Relaxed structures from a DFT study of gaseous AlH2(NH3); name: amminedihydridoaluminium

They can include metastable forms and fragments. An ion may have rearranged or come apart. Learned potentials proposed many of the starting structures.

The neutral form of AlH2(NH3) (1 Al, 5 H and 1 N atoms, doublet), relaxed in ωB97X-D3(BJ):
7
pbc="F F F"
Al -1.29 0.221 -0.115
H -1.64 -1.089 0.749
H -1.17 1.612 0.682
N 0.758 -0.139 -0.313
H 1.179 -0.186 0.612
H 0.941 -1.019 -0.785
H 1.222 0.601 -0.83

The cation of AlH2(NH3) (1 Al, 5 H and 1 N atoms, charge +1, singlet), relaxed in ωB97X-D3(BJ):
7
pbc="F F F"
Al -0.912 0.371 0.62
H -1.406 -0.803 1.511
H -1.214 1.853 0.265
N 0.655 -0.255 -0.441
H 1.331 -0.772 0.126
H 0.381 -0.9 -1.187
H 1.164 0.506 -0.895

The anion of AlH2(NH3) (1 Al, 5 H and 1 N atoms, charge -1, singlet), relaxed in ωB97X-D3(BJ):
7
pbc="F F F"
Al 1.135 0.089 -1.322
H 0.374 1.582 -1.054
H -0.294 -0.693 -1.794
N -0.482 -0.264 1.281
H 0.45 -0.614 1.477
H -0.818 -0.786 0.475
H -0.365 0.687 0.937
